Relaxed structures from a DFT study of a free-standing (-111) film of 5 cation layers cut from monoclinic (P21/c) Hf0.5Zr0.5O2; Hf and Zr in alternate planes, with 4 HF taken up on each face per 44 Å² cell

They can include metastable forms, forms that only their symmetry keeps from distorting, and reference structures, such as a clean host or a free molecule. Many lattices were held, and may come from another functional. Learned potentials proposed many of the starting structures, and made any amorphous part.

A film (8 F, 8 H, 10 Hf, 40 O and 10 Zr atoms), relaxed in r2SCAN+rVV10:
76
Lattice="6.7262 0 0 3.2387 6.5365 0 0 0 32.2" pbc="T T F"
H 4.48 4.384 6.99
H 4.354 2.899 7.403
O 3.863 3.75 7.38
H 7.187 1.582 7.735
F 5.384 1.45 7.887
O 1.368 1.792 8.04
H 1.448 2.764 8.049
F 5.009 5.874 8.495
F 8.37 4.361 8.785
O 5.585 3.552 9.432
Zr 3.716 4.435 9.632
F 6.624 0.014 9.726
O 3.362 2.41 9.779
Hf 5.287 1.594 9.944
Zr 2.064 0.845 10.028
O 7.218 6.502 10.089
Hf 7.055 4.505 10.447
O 7.316 2.234 10.695
O 5.075 5.424 10.99
O 2.323 4.531 11.227
O 5.121 1.885 11.953
O 2.358 1.126 12.282
O 6.852 4.253 12.508
Zr 7.098 2.018 12.826
O 3.413 6.533 12.994
Hf 5.349 5.667 13.113
Zr 8.855 4.965 13.247
O 4.072 4.075 13.396
Hf 3.843 2.046 13.532
O 7.322 6.393 13.834
O 1.878 2.959 14.045
O 5.787 2.149 14.419
O 5.137 6.071 15.098
O 9.088 5.252 15.473
O 3.608 1.841 15.674
Zr 7.107 6.17 15.987
O 6.909 4.128 16.102
Hf 2.12 3.248 16.25
Zr 5.599 2.571 16.416
O 0.831 1.679 16.546
Hf 3.841 6.193 16.685
O 4.092 4.002 16.997
O 5.37 0.568 17.213
O 5.791 6.266 17.558
O 1.913 3.629 18.241
O 5.855 2.855 18.647
O 3.612 5.993 18.831
Zr 3.873 3.785 19.138
O 3.68 1.742 19.276
Zr 2.368 0.177 19.54
Hf 5.594 0.858 19.467
O 7.559 5.809 19.651
Hf 7.34 3.794 19.825
O 0.856 1.592 20.173
O 5.381 4.711 20.387
O 2.563 3.949 20.703
O 5.404 1.204 21.487
O 2.668 0.414 21.671
O 7.078 3.569 21.941
Zr 0.714 1.312 22.271
O 3.754 5.788 22.503
Hf 5.729 5.055 22.563
F 4.444 3.348 22.707
Zr 2.304 4.327 22.676
Hf 4.025 1.221 23.139
O 2.22 2.367 23.194
O 7.661 5.736 23.2
F 6.134 1.48 23.899
F 2.336 0.021 24.102
O 5.946 4.074 24.626
H 5.981 3.099 24.683
O 2.904 4.299 24.914
F 4.027 1.942 25.024
H 3.318 3.415 25.105
H 6.673 4.454 25.134
H 3.527 4.974 25.21

A film (8 F, 8 H, 10 Hf, 40 O and 10 Zr atoms), relaxed in r2SCAN+rVV10:
76
Lattice="6.7262 0 0 3.2387 6.5365 0 0 0 31.8" pbc="T T F"
H 4.45 0.842 6.975
H 0.817 1.508 7.116
H 4.537 2.41 7.096
F 3.723 3.892 7.176
O 5.001 1.558 7.313
O 1.562 1.854 7.623
H 1.535 2.832 7.607
F 5.183 5.95 8.119
F 8.292 4.376 8.359
O 5.609 3.535 8.991
F 6.616 0.095 9.071
Zr 3.73 4.474 9.112
O 3.382 2.471 9.517
Zr 2.097 0.885 9.648
Hf 5.302 1.636 9.631
O 4.013 0.011 9.693
Hf 7.046 4.549 10.024
O 7.318 2.228 10.314
O 5.074 5.463 10.564
O 2.305 4.647 10.774
O 5.144 1.864 11.591
O 2.373 1.138 11.91
O 6.854 4.261 12.091
Zr 7.121 2.036 12.451
O 0.194 0.018 12.622
Hf 5.361 5.673 12.706
Zr 8.869 4.982 12.804
O 4.072 4.079 12.946
Hf 3.845 2.059 13.158
O 7.338 6.397 13.436
O 1.89 2.986 13.65
O 5.794 2.191 14.029
O 5.157 6.041 14.7
O 9.105 5.254 15.079
O 3.617 1.845 15.278
Zr 7.127 6.165 15.587
O 6.928 4.132 15.743
Hf 2.134 3.259 15.861
Zr 5.615 2.571 16.032
O 0.847 1.677 16.126
Hf 3.86 6.194 16.288
O 4.108 4 16.61
O 5.386 0.571 16.82
O 5.808 6.284 17.16
O 1.933 3.607 17.857
O 5.874 2.847 18.261
O 3.63 5.988 18.435
Zr 3.89 3.779 18.75
O 3.701 1.737 18.899
Zr 2.386 0.17 19.146
Hf 5.612 0.85 19.079
O 7.576 5.799 19.25
Hf 7.358 3.786 19.438
O 0.875 1.583 19.786
O 5.399 4.705 19.998
O 2.581 3.948 20.316
O 5.424 1.188 21.101
O 2.688 0.403 21.283
O 7.095 3.56 21.552
Zr 0.734 1.301 21.884
O 3.773 5.777 22.12
Hf 5.746 5.046 22.175
F 4.463 3.336 22.317
Zr 2.322 4.319 22.29
Hf 4.043 1.211 22.754
O 2.238 2.358 22.806
O 7.678 5.725 22.817
F 6.153 1.472 23.513
F 2.353 0.014 23.712
O 5.962 4.065 24.237
H 5.999 3.09 24.295
O 2.922 4.286 24.526
F 4.045 1.928 24.641
H 3.334 3.401 24.717
H 6.69 4.446 24.742
H 3.545 4.96 24.825

A film (8 F, 8 H, 10 Hf, 40 O and 10 Zr atoms), relaxed in r2SCAN+rVV10:
76
Lattice="6.7262 0 0 3.2387 6.5365 0 0 0 32.1" pbc="T T F"
H 3.041 3.226 6.989
H 4.53 3.003 7.296
O 3.832 3.692 7.288
H 7.225 1.513 7.612
F 5.427 1.426 7.795
O 1.366 1.835 7.938
H 7.976 2.793 8.088
F 5.011 5.913 8.423
F 8.365 4.361 8.666
O 5.588 3.56 9.295
Zr 3.723 4.448 9.509
F 6.627 0.018 9.667
O 3.366 2.418 9.717
Hf 5.286 1.602 9.843
Zr 2.071 0.847 9.945
O 7.224 6.505 9.99
Hf 7.048 4.509 10.351
O 7.317 2.252 10.589
O 5.084 5.41 10.895
O 2.321 4.541 11.116
O 5.129 1.885 11.856
O 2.358 1.122 12.183
O 6.856 4.252 12.412
Zr 7.099 2.019 12.728
O 3.418 6.533 12.897
Hf 5.352 5.664 13.017
Zr 8.86 4.964 13.14
O 4.074 4.072 13.295
Hf 3.847 2.043 13.433
O 7.326 6.392 13.734
O 1.882 2.957 13.944
O 5.79 2.151 14.32
O 5.141 6.067 15.002
O 9.092 5.25 15.374
O 3.612 1.839 15.573
Zr 7.112 6.168 15.888
O 6.912 4.126 16.005
Hf 2.124 3.247 16.149
Zr 5.603 2.57 16.318
O 0.835 1.677 16.444
Hf 3.844 6.192 16.587
O 4.095 4 16.898
O 5.373 0.567 17.115
O 5.795 6.265 17.459
O 1.916 3.625 18.142
O 5.858 2.852 18.549
O 3.615 5.991 18.732
Zr 3.876 3.783 19.039
O 3.684 1.74 19.179
Zr 2.371 0.174 19.44
Hf 5.597 0.855 19.369
O 7.562 5.806 19.552
Hf 7.343 3.791 19.726
O 0.859 1.589 20.075
O 5.384 4.708 20.288
O 2.566 3.946 20.604
O 5.407 1.201 21.389
O 2.672 0.41 21.572
O 7.08 3.566 21.843
Zr 0.717 1.309 22.173
O 3.757 5.785 22.403
Hf 5.731 5.052 22.465
F 4.448 3.345 22.609
Zr 2.306 4.325 22.577
Hf 4.028 1.218 23.042
O 2.223 2.364 23.095
O 7.663 5.732 23.104
F 6.136 1.477 23.801
F 2.335 0.019 24.002
O 5.948 4.072 24.53
H 5.983 3.097 24.588
O 2.907 4.295 24.812
F 4.029 1.936 24.928
H 3.32 3.41 25.004
H 6.675 4.452 25.037
H 3.529 4.97 25.111

A film (8 F, 8 H, 10 Hf, 40 O and 10 Zr atoms), relaxed in r2SCAN+rVV10:
76
Lattice="6.7262 0 0 3.2387 6.5365 0 0 0 33.7" pbc="T T F"
O 3.549 2.367 7.001
H 3.541 3.315 7.215
H 2.768 1.978 7.429
H 4.701 1.68 7.675
H 5.718 0.405 7.905
F 3.76 4.871 8.208
O 5.401 1.233 8.284
F 1.939 0.837 8.655
F 8.32 4.217 9.321
O 5.561 3.557 9.834
Zr 3.654 4.409 10.117
F 6.728 0.043 10.165
Hf 5.336 1.61 10.439
O 3.414 2.417 10.355
Zr 2.112 0.887 10.606
O 7.265 6.496 10.575
Hf 7.043 4.493 10.904
O 7.32 2.259 11.184
O 5.099 5.445 11.395
O 2.285 4.576 11.733
O 5.136 1.861 12.451
O 2.358 1.136 12.832
O 6.823 4.25 12.997
Zr 7.092 2.033 13.339
O 0.181 0.003 13.486
Hf 5.346 5.667 13.602
Zr 8.84 4.975 13.728
O 4.066 4.077 13.849
Hf 3.85 2.057 14.036
O 7.324 6.393 14.335
O 1.876 2.982 14.552
O 5.788 2.169 14.923
O 5.143 6.036 15.59
O 9.091 5.252 15.976
O 3.609 1.841 16.168
Zr 7.112 6.165 16.48
O 6.914 4.129 16.628
Hf 2.123 3.249 16.751
Zr 5.6 2.575 16.932
O 0.834 1.673 17.033
Hf 3.848 6.185 17.18
O 4.089 3.995 17.506
O 5.372 0.565 17.709
O 5.793 6.282 18.054
O 1.915 3.616 18.754
O 5.858 2.844 19.152
O 3.617 5.979 19.324
Zr 3.853 3.769 19.668
O 3.677 1.728 19.783
Hf 5.607 0.845 19.935
Zr 2.373 0.164 20.036
O 7.554 5.8 20.151
Hf 7.367 3.78 20.341
O 0.871 1.582 20.658
O 5.383 4.692 20.871
O 2.567 3.949 21.255
O 5.408 1.189 21.933
O 2.625 0.391 22.234
O 7.068 3.523 22.464
Zr 0.68 1.325 22.762
Hf 5.703 5.001 22.994
O 3.749 5.812 23.057
F 4.403 3.336 23.211
Zr 2.272 4.321 23.32
Hf 4.069 1.253 23.573
O 2.219 2.289 23.744
O 7.53 5.726 23.673
F 6.066 1.555 24.338
O 5.458 4.85 25.093
F 2.817 4.474 25.267
F 3.848 1.144 25.514
H 4.573 4.673 25.468
H 6.216 4.996 25.82
H 8.122 4.924 26.384
H 7.372 6.268 26.489
O 7.289 5.317 26.699

A film (8 F, 8 H, 10 Hf, 40 O and 10 Zr atoms), relaxed in r2SCAN+rVV10:
76
Lattice="6.7262 0 0 3.2387 6.5365 0 0 0 33.9" pbc="T T F"
O 6.752 0.422 6.993
H 0.818 0.926 7.219
H 3.466 6.073 7.357
H 5.619 0.916 7.849
H 4.026 0.992 8.281
F 3.841 4.775 8.385
O 4.925 1.255 8.529
F 2.186 0.738 8.845
F 8.325 4.249 9.529
O 5.582 3.558 10.062
F 6.763 0.102 10.204
Zr 3.662 4.411 10.3
Hf 5.33 1.616 10.65
O 3.407 2.44 10.622
Zr 2.117 0.895 10.825
O 7.271 6.51 10.861
Hf 7.052 4.509 11.117
O 7.325 2.25 11.392
O 5.075 5.464 11.592
O 2.296 4.618 11.93
O 5.142 1.87 12.661
O 2.359 1.141 13.042
O 6.825 4.257 13.198
Zr 7.093 2.039 13.549
O 0.185 0.013 13.702
Hf 5.347 5.673 13.808
Zr 8.843 4.985 13.928
O 4.067 4.084 14.051
Hf 3.852 2.065 14.241
O 7.327 6.399 14.54
O 1.878 2.992 14.755
O 5.789 2.179 15.131
O 5.146 6.042 15.794
O 9.094 5.26 16.181
O 3.61 1.849 16.372
Zr 7.115 6.173 16.684
O 6.916 4.137 16.833
Hf 2.125 3.258 16.955
Zr 5.601 2.584 17.138
O 0.836 1.681 17.236
Hf 3.85 6.194 17.384
O 4.091 4.004 17.71
O 5.374 0.575 17.913
O 5.795 6.291 18.257
O 1.917 3.626 18.957
O 5.86 2.854 19.356
O 3.62 5.988 19.528
Zr 3.856 3.779 19.872
O 3.679 1.738 19.985
Hf 5.61 0.855 20.138
Zr 2.376 0.174 20.238
O 7.557 5.809 20.353
Hf 7.37 3.79 20.544
O 0.874 1.592 20.86
O 5.386 4.702 21.074
O 2.57 3.959 21.458
O 5.41 1.2 22.135
O 2.628 0.402 22.437
O 7.071 3.533 22.667
Zr 0.683 1.336 22.964
Hf 5.706 5.012 23.197
O 3.752 5.823 23.26
F 4.406 3.347 23.414
Zr 2.274 4.332 23.524
Hf 4.071 1.264 23.775
O 2.222 2.299 23.946
O 7.533 5.737 23.875
F 6.069 1.566 24.539
O 5.461 4.861 25.297
F 2.82 4.484 25.471
F 3.852 1.156 25.715
H 4.575 4.685 25.671
H 6.216 5.01 26.024
H 8.122 4.939 26.594
H 7.372 6.283 26.695
O 7.289 5.332 26.907

A film (8 F, 8 H, 10 Hf, 40 O and 10 Zr atoms), relaxed in r2SCAN+rVV10:
76
Lattice="6.7262 0 0 3.2387 6.5365 0 0 0 33.5" pbc="T T F"
O 7.348 5.927 7.008
H 7.722 5.145 7.44
H 6.445 6.027 7.351
H 5.05 2.2 7.534
H 4.809 0.592 7.582
F 3.785 4.709 7.967
O 5.223 1.408 8.054
F 2.07 0.555 8.465
F 8.288 4.223 9.096
O 5.576 3.571 9.628
F 6.715 0.063 9.875
Zr 3.659 4.424 9.876
Hf 5.328 1.622 10.233
O 3.398 2.439 10.171
Zr 2.113 0.897 10.389
O 7.282 6.508 10.368
Hf 7.039 4.512 10.713
O 7.318 2.257 10.971
O 5.095 5.464 11.184
O 9.004 4.605 11.512
O 5.135 1.877 12.242
O 2.358 1.139 12.625
O 6.819 4.255 12.792
Zr 7.091 2.038 13.13
O 0.179 0.012 13.282
Hf 5.342 5.675 13.395
Zr 8.84 4.981 13.512
O 4.061 4.084 13.634
Hf 3.847 2.064 13.826
O 7.324 6.398 14.124
O 1.875 2.988 14.34
O 5.786 2.177 14.713
O 5.143 6.037 15.381
O 9.091 5.255 15.766
O 3.608 1.845 15.957
Zr 7.112 6.169 16.269
O 6.914 4.133 16.42
Hf 2.122 3.253 16.54
Zr 5.599 2.579 16.721
O 0.833 1.676 16.818
Hf 3.847 6.189 16.97
O 4.089 3.998 17.296
O 5.371 0.569 17.498
O 5.792 6.289 17.842
O 1.915 3.614 18.544
O 5.858 2.845 18.941
O 3.617 5.98 19.113
Zr 3.854 3.77 19.457
O 3.677 1.729 19.575
Hf 5.607 0.846 19.724
Zr 2.374 0.165 19.824
O 7.554 5.8 19.936
Hf 7.367 3.781 20.13
O 0.872 1.582 20.447
O 5.384 4.693 20.66
O 2.567 3.951 21.044
O 5.409 1.189 21.722
O 2.627 0.392 22.023
O 7.069 3.524 22.252
Zr 0.681 1.326 22.551
Hf 5.704 5.002 22.783
O 3.751 5.813 22.847
F 4.404 3.337 22.999
Zr 2.273 4.322 23.11
Hf 4.07 1.254 23.362
O 2.22 2.289 23.533
O 7.531 5.726 23.463
F 6.067 1.557 24.126
O 5.458 4.85 24.882
F 2.817 4.474 25.057
F 3.85 1.147 25.303
H 4.572 4.674 25.257
H 6.214 4.998 25.61
H 8.12 4.928 26.178
H 7.369 6.271 26.282
O 7.286 5.32 26.492
